Relaxed structures: amorphous In55Zn35Al10 oxide

A learned potential made each cell by melting and quenching, and DFT then relaxed it at 0 K.

A cell of the glass, with its volume free (Al4In24O57Zn15), relaxed in r2SCAN+rVV10:
100
Lattice="10.8744 0 0 0 10.8744 0 0 0 10.8744" pbc="T T T"
O 0.55 2.152 0.036
Zn 6.735 0.468 0.126
In 6.351 8.221 0.151
O 10.497 5.058 0.283
Al 4.049 10.298 0.841
O 8.239 1.284 0.956
Zn 6.66 5.375 1.043
O 3.23 8.809 1.085
O 9.104 8.136 1.216
O 5.731 10.069 1.314
Al 10.685 8.867 1.371
O 10.623 10.625 1.448
O 2.765 0.496 1.489
O 4.896 1.957 1.461
O 2.67 3.502 1.458
O 2.548 6.234 1.505
Zn 9.581 4.201 1.732
O 6.41 7.118 1.926
Al 3.239 2.048 2.345
O 7.482 4.175 2.262
Al 2.869 4.88 2.536
Zn 2.628 7.867 2.636
In 8.997 0.827 2.814
O 0.753 8.464 2.838
In 6.061 2.806 2.954
O 9.489 5.847 3.005
In 8.235 7.566 3.093
In 1.118 10.669 3.115
O 9.713 2.895 3.184
O 4.516 4.832 3.304
Zn 6.143 10.423 3.265
Zn 5.287 6.604 3.428
O 1.829 1.693 3.518
O 7.827 9.546 3.507
O 1.544 4.787 3.714
O 7.166 1.229 3.808
O 4.161 2.417 3.952
O 3.734 7.464 4.099
O 4.536 10.555 4.212
O 10.205 0.091 4.346
In 8.297 4.616 4.308
In 0.268 6.317 4.309
In 0.507 3.05 4.447
O 6.951 6.396 4.561
O 9.7 7.834 4.906
O 2.025 10.024 4.987
O 6.689 3.519 5.112
Zn 8.813 9.667 5.168
In 3.206 1.002 5.298
In 4.654 3.997 5.411
O 10.184 4.647 5.4
In 3.922 9.019 5.412
Zn 0.5 9.002 5.51
Zn 7.491 1.73 5.682
O 1.014 7.188 6.121
O 1.376 2.024 6.179
O 2.983 4.763 6.344
O 9.246 2.252 6.497
In 6.426 6.829 6.556
O 7.615 8.564 6.598
O 4.209 2.279 6.765
Zn 9.349 7.326 6.792
O 4.468 7.628 6.893
O 10.174 9.838 6.881
O 3.975 10.366 7.087
O 7.045 0.637 7.235
In 10.698 0.975 7.246
O 8.313 5.736 7.273
In 2.598 6.552 7.27
In 9.759 4.117 7.397
In 2.455 3.21 7.622
O 5.567 5.206 7.643
In 5.088 0.858 8.121
In 8.163 9.775 8.185
O 0.651 3.849 8.403
O 1.218 0.163 8.616
Zn 7.908 1.826 8.644
O 2.256 8.182 8.592
Zn 4.063 9.042 8.577
O 9.609 7.945 8.693
In 0.441 9.141 8.754
O 9.344 0.484 9.015
In 7.158 4.893 8.98
O 8.624 3.522 9.078
Zn 4.527 5.693 9.291
O 2.583 5.575 9.37
O 6.138 1.798 9.619
O 3.09 2.704 9.575
O 6.86 9.74 9.745
O 4.703 7.59 9.844
O 3.933 10.681 9.954
In 2.112 0.959 10.298
O 7.576 6.436 10.366
In 1.365 4.039 10.498
O 5.594 4.607 10.497
In 9.633 6.818 10.507
Zn 4.777 2.87 10.637
In 2.589 7.362 10.621
Zn 9.854 1.123 10.814
O 0.551 8.214 10.761

A cell of the glass, with its volume free (Al5In23O57Zn15), relaxed in r2SCAN+rVV10:
100
Lattice="10.9526 0 0 0 10.9526 0 0 0 10.9526" pbc="T T T"
Zn 5.824 10.143 0.065
In 2.669 5.655 0.423
O 7.105 3.584 0.518
O 4.726 5.774 0.495
Zn 3.981 1.122 0.618
O 6.824 8.644 0.807
O 10.311 4.841 0.898
Zn 2.56 9.556 0.877
O 2.309 7.651 1.142
In 8.069 1.828 1.243
O 4.32 10.187 1.325
O 1.099 10.815 1.44
O 0.643 2.714 1.721
O 7.706 6.142 1.68
In 6.05 4.912 1.846
O 10.616 7.722 1.982
In 10.196 9.937 1.979
O 3.569 1.677 2.278
Al 0.27 4.299 2.303
O 1.801 5.248 2.35
O 9.185 0.76 2.605
In 6.995 7.968 2.85
O 6.673 1.345 2.859
In 1.635 1.431 2.938
Zn 9.476 6.287 2.966
In 1.529 7.332 3.089
O 8.647 9.343 3.203
O 5.015 4.202 3.375
In 4.345 9.574 3.385
Al 7.784 0.078 3.59
O 5.015 7.561 3.551
O 2.264 9.203 3.649
O 10.271 4.623 3.713
Zn 3.172 4.726 3.724
In 4.897 2.135 3.779
O 6.38 9.855 4.08
O 8.067 6.789 4.187
O 2.687 3.004 4.35
O 0.023 7.243 4.595
Zn 9.668 8.655 4.745
O 0.992 0.966 4.843
O 2.738 6.316 4.766
O 3.865 0.02 4.876
O 8.162 0.135 5.316
In 1.894 10.159 5.528
Zn 10.299 4.46 5.591
In 4.435 7.034 5.697
O 5.225 2.12 5.808
Al 6.946 9.764 5.825
O 10.762 9.873 5.927
In 1.835 2.582 6.135
In 7.527 6.586 6.124
In 9.848 0.948 6.248
In 1.288 7.003 6.181
O 8.347 8.598 6.237
O 5.757 5.447 6.328
Al 4.56 0.61 6.395
O 10.754 2.784 6.442
O 5.983 8.17 6.446
O 2.748 8.522 6.661
Zn 5.181 3.647 6.866
O 8.948 5.246 6.869
O 0.983 5.111 7.022
O 5.889 10.63 7.009
O 3.026 0.79 7.319
O 8.249 1.817 7.51
O 3.207 3.334 7.648
In 9.697 9.125 7.718
O 0.095 7.657 7.769
Zn 8.238 3.648 7.882
O 3.876 6.389 8.05
Zn 6.008 9.085 8.23
O 10.222 0.06 8.319
In 10.457 5.784 8.421
O 6.295 3.817 8.512
Zn 2.477 4.996 8.451
Zn 5.662 5.719 8.491
Al 2.948 1.927 8.755
In 2.917 8.175 8.786
O 7.843 9.518 8.885
In 8.335 0.657 9.172
O 9.573 4.136 9.346
O 1.396 1.687 9.521
O 6.987 6.507 9.631
O 1.64 6.609 9.658
O 4.793 8.827 9.688
O 4.288 1.705 9.862
Zn 5.993 2.646 9.977
O 9.591 6.956 10.017
O 1.726 9.418 9.993
In 0.343 0.074 10.173
O 2.105 4.066 10.2
Zn 8.261 8.354 10.426
In 0.193 3.172 10.574
O 6.819 0.849 10.666
O 9.63 1.56 10.699
In 8.462 5.295 10.817
Zn 5.606 7.344 10.789
In 0.364 7.778 10.904
O 9.935 9.528 10.886

A cell of the glass, with its volume free (Al4In24O57Zn15), relaxed in r2SCAN+rVV10:
100
Lattice="10.8201 0 0 0 10.8201 0 0 0 10.8201" pbc="T T T"
O 0.638 4.891 0.002
O 7.203 9.02 0.123
In 4.175 4.609 0.222
Zn 2.139 8.788 0.32
O 7.255 6.109 0.427
Zn 10.379 -0.001 0.498
O 8.678 3.491 0.928
O 0.288 1.927 0.994
In 8.735 7.493 0.979
O 4.04 8.881 1.014
In 7.148 2.078 1.34
Zn 4.47 10.743 1.264
O 4.866 6.239 1.42
O 8.87 0.683 1.58
O 5.553 3.462 1.6
O 1.735 7.165 1.605
O 2.788 4.04 1.734
Zn 7.563 10.043 1.828
O 3.013 1.116 1.982
O 0.231 9.591 2.004
In 1.038 5.134 2.068
Zn 6.433 5.258 2.069
O 6.051 0.426 2.235
Al 9.759 2.173 2.441
O 10.154 6.693 2.375
In 3.621 7.451 2.51
O 7.86 8.364 2.68
Al 0.626 8.053 2.84
In 4 2.786 2.943
O 10.344 3.885 2.995
In 1.529 0.084 3.173
O 8.088 2.309 3.378
O 2.27 8.829 3.462
Zn 9.189 5.505 3.64
O 10.817 1.414 3.789
O 7.246 5.324 3.778
Zn 6.822 0.686 4.053
O 1.474 5.512 4.304
O 4.495 7.181 4.326
O 4.238 4.171 4.423
O 10.757 8.176 4.509
In 8.779 8.668 4.496
Zn 7.167 3.477 4.555
O 5.515 2.022 4.743
O 2.753 0.238 4.887
In 0.231 3.6 4.958
Zn 6.23 6.584 4.982
O 8.202 10.569 4.955
Zn 3.285 5.729 5.142
In 3.428 9.042 5.217
Zn 9.729 0.789 5.314
O 5.345 9.807 5.384
O 9.769 5.248 5.57
O 7.783 7.469 5.817
Al 4.782 3.392 5.921
In 0.558 6.693 5.935
O 1.785 2.973 6.059
Zn 5.163 0.679 6.209
O 9.495 2.551 6.259
O 2.53 7.47 6.256
O 6.499 3.953 6.356
In 2.102 1.028 6.675
Zn 6.325 8.796 6.662
O 0.144 0.155 6.839
O 3.932 4.74 6.941
O 5.345 7.097 6.9
Zn 8.677 4.247 6.952
O 4.14 2.15 7.114
O 10.626 7.913 7.493
O 1.136 5.447 7.74
O 2.83 10.132 7.71
In 5.758 5.343 7.915
In 8.663 7.487 7.906
O 7.689 9.229 7.879
In 2.323 3.783 7.973
O 5.659 0.251 8.097
In 10.09 1.675 8.135
In 3.469 7.341 8.095
O 7.885 5.601 8.213
In 0.655 9.607 8.471
O 1.292 2.003 8.691
Al 4.212 10.279 8.808
O 9.404 3.47 8.938
In 5.18 2.096 9.126
O 4.777 8.694 9.096
O 9.638 0.014 9.381
In 0.475 6.386 9.447
O 1.865 7.933 9.386
In 7.509 10.485 9.421
O 5.968 3.976 9.522
O 4.404 6.123 9.544
O 3.353 3.167 9.788
O 9.592 7.441 9.938
In 7.914 4.48 10.065
O 4.009 0.542 10.201
O 6.886 1.449 10.2
O 1.321 10.4 10.386
In 2.137 1.587 10.714
Zn 10.395 3.321 10.673
In 5.542 7.652 10.737

A cell of the glass, with its volume free (Al4In24O57Zn15), relaxed in r2SCAN+rVV10:
100
Lattice="10.8894 0 0 0 10.8894 0 0 0 10.8894" pbc="T T T"
Zn 9.836 3.244 0.125
Zn 2.445 8.254 0.059
Zn 0.565 0.009 0.156
Zn 0.025 6.276 0.327
O 0.476 2.035 0.44
Zn 4.429 4.734 0.461
In 8.315 8.774 0.473
O 9.053 6.8 0.685
O 3.957 9.361 0.883
O 8.112 3.62 1.043
In 7.302 5.739 1.053
O 3.2 1.165 1.181
O 4.133 6.444 1.231
O 5.497 3.257 1.295
O 10.632 4.608 1.333
O 1.329 7.275 1.412
O 6.841 7.717 1.801
Zn 4.984 8.134 1.898
O 0.92 10.212 1.957
Zn 9.607 0.362 2.345
O 9.214 9.328 2.32
O 7.743 0.851 2.369
In 0.805 3.138 2.361
In 3.971 2.517 2.519
O 2.604 4.091 2.519
In 2.917 10.368 2.485
In 7.128 2.828 2.739
Zn 9.421 5.261 2.73
In 2.841 6.236 2.846
In 0.207 8.432 2.819
O 7.369 5.035 3.146
O 10.603 1.688 3.324
O 3.498 8.567 3.514
In 7.91 8.343 3.637
O 9.696 6.993 3.757
O 6.116 9.642 3.773
O 2.779 1.173 3.855
O 5.431 2.01 3.918
O 10.648 4.428 4.121
O 4.53 5.679 4.081
O 1.413 6.81 4.316
In 7.205 0.388 4.447
Al 6.272 5.594 4.432
Zn 0.996 0.757 4.528
O 0.662 9.69 4.561
O 8.028 2.331 4.653
Al 10.799 6.033 4.851
Zn 9.911 2.836 4.996
O 6.918 7.13 5.038
Zn 2.224 8.475 5.225
In 4.974 8.822 5.236
O 8.529 9.714 5.219
In 4.135 1.319 5.514
O 6.1 4.614 5.863
O 0.493 1.899 6.044
In 3.982 5.234 6.111
O 3.432 10.32 6.067
O 3.74 7.442 6.184
In 10.347 9.714 6.268
O 6.081 0.942 6.39
In 7.034 2.878 6.461
O 10.271 6.197 6.508
O 3.602 3.06 6.569
O 9.054 3.374 6.78
Zn 1.637 3.261 6.938
In 7.861 7.607 6.929
O 1.323 8.755 6.982
O 2.108 5.244 7.141
O 6.122 8.762 7.096
In 0.899 6.978 7.84
O 9.46 8.566 7.793
In 9.961 1.823 7.949
O 8.34 0.437 8.027
In 2.182 10.431 7.985
O 10.854 10.817 8.041
O 4.787 5.872 8.116
O 7.765 5.899 8.092
In 4.361 7.92 8.149
In 9.61 4.813 8.2
O 6.13 3.4 8.336
In 6.337 10.631 8.251
Zn 4.314 2.626 8.527
O 0.489 3.271 8.542
Al 6.286 5.149 8.593
O 4.343 9.875 8.726
O 2.845 1.38 8.831
Al 9.154 9.978 8.9
Zn 2.926 5.347 8.998
O 2.633 7.244 9.251
O 8.792 3.085 9.427
O 10.864 5.984 9.354
O 7.506 9.272 9.526
O 5.671 1.182 9.759
Zn 1.736 2.621 9.956
O 3.347 3.813 9.987
O 1.942 9.979 10.057
O 6.218 5.086 10.35
In 3.911 0.147 10.435
In 6.851 2.793 10.378
O 9.748 10.15 10.55

A cell of the glass, with its volume free (Al5In23O57Zn15), relaxed in r2SCAN+rVV10:
100
Lattice="10.8174 0 0 0 10.8174 0 0 0 10.8174" pbc="T T T"
Al 1.698 8.219 0.072
O 6.416 4.656 0.195
Zn 2.165 0.287 0.329
In 9.078 8.528 0.438
O 3.279 4.121 0.528
Zn 7.095 2.889 0.663
O 2.834 7.02 0.676
Al 7.025 10.643 0.68
O 0.294 8.591 1.08
In 10.04 3.896 1.23
O 8.732 10.657 1.208
O 5.46 7.684 1.506
In 2.158 5.405 1.83
In 6.594 5.908 1.815
O 2.069 1.283 1.923
In 3.847 2.4 1.918
O 0.141 5.604 2.11
O 6.125 10.194 2.088
O 6.002 2.603 2.299
O 8.281 4.661 2.342
O 7.972 7.626 2.256
Zn 3.711 7.905 2.333
O 10.573 2.614 2.74
Zn 9.697 0.85 2.84
Al 6.616 8.709 2.941
Zn 0.491 8.765 3.044
O 2.756 3.799 3.172
O 2.502 9.084 3.328
In 9.39 6.16 3.401
In 6.231 0.859 3.573
O 5.82 5.13 3.618
O 2.997 6.492 3.552
In 2.061 0.295 3.709
O 4.14 1.089 3.655
Zn 7.258 3.552 3.67
O 0.052 10.507 3.744
O 8.186 1.577 3.832
O 5.351 8.189 4.106
In 0.965 3.355 4.28
O 7.476 9.554 4.316
O 10.44 7.676 4.394
In 3.93 4.894 4.589
O 10.334 4.808 4.804
Zn 6.247 6.567 4.945
In 3.384 8.115 5.064
O 8.103 6.396 5.225
O 1.842 1.712 5.305
Zn 3.957 1.438 5.562
O 7.496 3.442 5.601
In 8.724 8.453 5.648
O 6.108 0.991 5.733
Zn 5.868 9.778 5.687
O 2.092 4.727 5.756
In 8.465 1.258 5.9
In 0.568 6.38 5.924
O 3.887 10.083 5.897
O 4.641 6.45 6.053
O 4.318 3.357 6.179
In 9.015 4.595 6.455
O 1.948 7.794 6.517
O 9.097 10.245 6.743
O 9.911 2.428 6.964
Zn 0.844 1.583 7.083
In 6.209 2.899 7.131
O 6.785 8.68 7.051
Al 2.888 3.974 7.155
O 9.913 7.554 7.199
O 10.798 5.051 7.52
Zn 5.502 7.3 7.566
O 1.356 10.622 7.7
In 3.301 10.131 7.929
O 7.576 1.434 7.99
O 2.228 2.613 8.002
In 10.703 9.273 7.981
O 7.848 4.343 8.212
Zn 2.589 6.979 8.153
O 3.112 5.174 8.441
In 7.43 10.19 8.396
O 4.008 8.264 8.475
O 5.081 0.12 8.565
Zn 8.902 2.686 8.757
O 5.173 3.068 8.905
In 10.579 6.016 9.262
O 1.048 7.705 9.317
O 5.742 6.569 9.36
O 9.361 9.855 9.524
Zn 7.472 5.657 9.561
Al 5.057 1.477 9.651
In 4.601 4.843 9.887
In 1.907 2.947 10.013
O 0.731 1.237 10.2
O 6.838 9.308 10.331
O 8.936 6.629 10.353
In 4.898 8.364 10.384
O 0.524 4.455 10.468
Zn 9.822 0.737 10.635
O 3.627 1.615 10.63
O 2.938 9.465 10.616
O 6.446 1.225 10.691
O 8.922 2.638 10.725

A cell of the glass, with its volume free (Al4In24O57Zn15), relaxed in r2SCAN+rVV10:
100
Lattice="10.8041 0 0 0 10.8041 0 0 0 10.8041" pbc="T T T"
O 10.409 0.38 0.092
Al 10.688 5.343 0.091
O 2.715 2.966 0.169
O 7.229 9.778 0.221
In 5.764 8.263 0.268
Zn 1.108 9.882 0.441
In 7.635 3.785 0.5
O 5.373 4.008 0.47
In 0.769 2.181 0.612
O 7.032 6.679 0.982
O 4.299 6.77 1.148
O 1.133 5.993 1.221
In 8.904 10.288 1.161
Al 4.051 3.226 1.277
O 9.333 5.086 1.43
In 3.683 0.065 1.454
O 10.013 8.474 1.597
O 2.372 8.847 1.61
O 1.71 0.672 1.819
O 5.104 9.452 1.941
Zn 5.677 5.498 2.052
O 4.653 1.831 2.304
In 8.625 7.034 2.264
O 0.284 2.988 2.529
O 7.05 3.945 2.5
O 3.448 4.177 2.659
In 1.612 5.035 2.949
In 3.92 7.811 2.958
In 0.844 8.5 3.035
O 9.426 10.77 3.136
In 9.295 4.039 3.296
In 0.491 1.11 3.604
In 6.493 2.309 3.658
O 7.501 8.606 3.657
Zn 5.966 9.871 3.664
O 5.346 6.465 3.755
Zn 3.71 2.701 3.91
O 2.138 6.966 3.871
O 8.464 5.877 4.075
O 8.457 2.47 4.253
Al 8.89 9.501 4.275
O 10.075 8.143 4.401
O 4.148 9.358 4.38
O 1.191 10.064 4.44
O 0.256 4.798 4.531
O 6.444 0.537 4.811
O 2.303 1.963 4.819
In 6.796 6.907 5.146
O 5.137 2.916 5.188
O 10.773 1.738 5.542
In 9.887 6.254 5.671
Zn 2.249 0.308 5.796
Zn 2.294 6.82 5.844
In 1.138 3.397 5.941
O 8.954 10.139 5.933
In 8.823 1.487 6.044
Zn 0.127 9.21 6.008
Al 4.417 9.232 6.061
O 2.7 4.935 6.265
Zn 4.571 4.315 6.382
O 5.975 8.546 6.438
O 8.298 7.2 6.639
In 5.64 1.38 6.717
O 0.581 7.329 6.706
O 6.002 5.562 6.767
O 3.409 8.042 6.925
O 3.976 10.76 6.898
O 7.35 2.647 7.05
O 9.698 4.571 7.037
O 1.264 10.207 7.235
Zn 7.724 4.604 7.344
In 7.738 9.095 7.614
O 4.65 2.884 8.033
O 1.592 3.07 8.015
In 5.062 7.112 8.024
O 9.653 1.708 8.098
O 6.802 0.192 8.168
Zn 2.364 4.881 8.28
Zn 10.443 3.505 8.476
O 9.585 9.199 8.59
In 2.843 9.613 8.584
In 10.724 0.113 8.731
In 10.772 7.467 8.712
Zn 7.869 1.893 8.816
O 3.977 5.641 9.06
O 6.718 7.792 9.096
In 3.161 1.99 9.162
Zn 5.324 4.265 9.348
O 7.294 4.569 9.338
O 1.207 5.822 9.476
O 1.84 0.466 9.619
O 4.139 8.392 9.653
O 1.404 8.562 9.799
Zn 7.772 6.424 9.871
O 9.609 6.443 10.026
Zn 6.27 0.402 10.163
O 4.395 0.607 10.332
O 10.485 3.622 10.386
O 7.634 1.805 10.71
In 2.662 6.949 10.664
